Relaxed point defects in InSiAs (Imm2)

Each is one defect in a periodic cell, named by the atoms that it adds and removes. Nearby atoms may have rearranged, and its site needn't be the most stable one. Unless it was free, the lattice is the bulk crystal's, which may come from another functional.

One interstitial Br atom (As16BrIn16Si16, charge -1), loosely relaxed in r2SCAN+rVV10:
49
Lattice="8.1587 0 -5.9422 -8.1587 0 -5.9422 0 12.4255 0" pbc="T T T"
As 0.039 4.229 -10.561
As -0.085 8.056 -10.613
Si -0.081 0.07 -10.201
Si -2.062 0.09 -8.94
In 2.042 4.217 -8.863
In -2 4.252 -8.927
In -2.049 8.067 -8.927
In 2.036 8.053 -8.906
Si 2.042 12.351 -8.933
As -1.905 10.457 -7.742
As 2.043 1.918 -7.573
As -2.054 1.989 -7.556
As 2.042 10.437 -7.415
Si -6.12 6.218 -7.242
Si -2.019 6.167 -7.219
Si 2.038 6.157 -7.186
Si 6.099 6.158 -7.223
In -8.11 1.962 -5.951
In -4.117 1.959 -5.955
Si -4.061 6.142 -5.989
In -3.838 10.512 -6.025
In 7.921 10.525 -6.032
In 0.005 1.984 -5.946
In 4.08 1.989 -5.945
Si 0.001 6.21 -5.941
Si 4.078 6.213 -5.945
In -0.03 10.495 -5.878
In 4.109 10.501 -5.874
As -3.996 8.051 -4.661
As -4.116 4.227 -4.622
As -0.008 4.267 -4.596
As 4.09 4.273 -4.597
As 0.01 8.16 -4.607
As 4.069 8.163 -4.609
Br -6.122 10.34 -4.533
Si -3.997 0.065 -4.262
Si -0.019 0.052 -4.271
Si 4.1 0.058 -4.268
Si 2.04 0.003 -3.095
Si -2.016 0.085 -3.001
In -2.078 4.239 -2.987
In 2.041 4.275 -2.96
In -2.027 8.064 -2.98
In 2.04 8.226 -2.937
As -2.176 10.455 -1.798
As 2.043 1.943 -1.707
As 2.043 10.562 -1.703
As -2.02 1.98 -1.612
Si -0.021 6.141 -0.049

One interstitial Br atom (As16BrIn16Si16, charge +1), relaxed in r2SCAN+rVV10:
49
Lattice="8.1587 0 -5.9422 -8.1587 0 -5.9422 0 12.4255 0" pbc="T T T"
In 0.093 2.02 -11.761
In 0.024 10.513 -11.785
As 0.061 8.144 -10.607
As 0.059 4.313 -10.507
Si 0.054 0.056 -10.135
In -1.954 8.033 -8.983
Si -2.031 12.396 -8.961
In -2.021 4.195 -8.932
In 2.095 4.332 -8.875
In 2.045 8.189 -8.904
Si 1.964 0.204 -8.698
As -1.879 10.391 -7.706
As -2.016 1.893 -7.595
As 2.002 10.532 -7.534
As 1.967 2.128 -7.388
Si -6.125 6.114 -7.258
Si -2.028 6.115 -7.259
Si 2.062 6.263 -7.192
Si 6.101 6.262 -7.192
In -4.082 9.572 -6.681
In -4.079 1.846 -6.036
Si -4.076 5.942 -6.033
Si -0.016 6.191 -5.989
In 4.081 1.978 -5.854
Si 4.082 6.241 -5.92
In 4.077 10.463 -5.926
In -0.094 2.023 -5.818
In -0.023 10.511 -5.84
As -4.077 7.8 -4.681
As -0.056 8.144 -4.662
As -4.076 4.075 -4.625
As -0.055 4.315 -4.565
As 4.082 4.281 -4.591
As 4.08 8.173 -4.576
Br -4.084 10.733 -4.313
Si 4.081 12.404 -4.25
Si -0.053 0.058 -4.193
Si -4.08 0.503 -3.848
In 2.026 4.197 -2.992
In 1.958 8.033 -3.038
In -2.041 8.188 -2.961
Si 2.033 12.398 -3.019
In -2.089 4.33 -2.932
Si -1.965 0.201 -2.758
As 1.878 10.392 -1.767
As 2.017 1.896 -1.653
As -2.006 10.532 -1.591
As -1.965 2.124 -1.449
Si 0.021 6.189 -0.045

One interstitial Br atom (As16BrIn16Si16, atomic moments summing to 0.4 μB), relaxed in r2SCAN+rVV10:
49
Lattice="8.1587 0 -5.9422 -8.1587 0 -5.9422 0 12.4255 0" pbc="T T T"
In 0.106 2.019 -11.768
In 0.045 10.523 -11.811
As 0.068 8.152 -10.62
As 0.067 4.309 -10.491
Si 0.062 0.049 -10.139
In -1.932 8.105 -8.964
Si -2.02 12.418 -8.965
In -2.027 4.244 -8.927
In 2.114 4.303 -8.863
In 2.021 8.171 -8.869
Si 1.975 0.172 -8.705
As -1.924 10.457 -7.68
As -2.029 1.931 -7.617
As 2.009 10.517 -7.532
As 1.961 2.098 -7.389
Si -6.116 6.169 -7.254
Si -2.041 6.166 -7.256
Si 2.043 6.243 -7.182
Si 6.117 6.238 -7.181
In -4.086 9.298 -6.769
In -4.079 1.807 -6.045
Si -4.078 5.973 -5.999
Si -0.033 6.184 -5.985
In 4.081 1.976 -5.861
Si 4.08 6.25 -5.93
In -0.041 10.532 -5.869
In 4.077 10.457 -5.919
In -0.114 2.029 -5.826
As -0.068 8.16 -4.683
As -4.078 4.053 -4.643
As 4.081 4.287 -4.6
As 4.081 8.17 -4.565
As -0.06 4.317 -4.548
As -4.07 7.77 -4.549
Br -4.091 10.731 -4.427
Si 4.084 12.415 -4.252
Si -0.052 0.059 -4.198
Si -4.074 0.489 -3.846
Si 2.028 0 -3.027
In 2.033 4.245 -2.982
In 1.931 8.099 -3.031
In -2.111 4.302 -2.925
In -2.009 8.171 -2.919
Si -1.966 0.166 -2.767
As 1.917 10.455 -1.753
As 2.027 1.932 -1.669
As -2.009 10.515 -1.585
As -1.963 2.095 -1.452
Si 0.034 6.179 -0.041
